Relaxed crystal structures

VI2 (P-3m1), relaxed in r2SCAN+U+rVV10:
{"group": "P-3m1", "cell": {"a": 4.085, "c": 6.763}, "sites": [["V", "1a", 0, 0, 0], ["I", "2d", "1/3", "2/3", 0.2397]]}

TiV2I6 (P-31m), relaxed in r2SCAN+U+rVV10:
{"group": "P-31m", "cell": {"a": 7.129, "c": 6.787}, "sites": [["Ti", "1a", 0, 0, 0], ["V", "2c", "1/3", "2/3", 0], ["I", "6k", 0.3408, 0, 0.2413]]}

TiV2I6 (P-3m1), relaxed in r2SCAN+U+rVV10:
{"group": "P-3m1", "cell": {"a": 4.109, "c": 20.376}, "sites": [["Ti", "1a", 0, 0, 0], ["V", "2c", 0, 0, 0.3345], ["I", "2d", "1/3", "2/3", 0.0832], ["I", "2d", "1/3", "2/3", 0.4139], ["I", "2d", "1/3", "2/3", 0.7449]]}

CrV2I6 (C2/m), relaxed in r2SCAN+U+rVV10:
{"group": "C2/m", "cell": {"a": 7.194, "b": 12.172, "c": 6.768, "beta": 88.36}, "sites": [["Cr", "2a", 0, 0, 0], ["V", "4g", 0, 0.3349, 0], ["I", "4i", 0.3426, 0, 0.2493], ["I", "8j", 0.8299, 0.1647, 0.2338]]}

VOI2 (Imm2), relaxed in r2SCAN+U+rVV10:
{"group": "Imm2", "cell": {"a": 13.874, "b": 3.919, "c": 3.755}, "sites": [["V", "2a", 0, 0, 0.062], ["O", "2a", 0, 0, 0.503], ["I", "4c", 0.3618, 0, 0.4933]]}
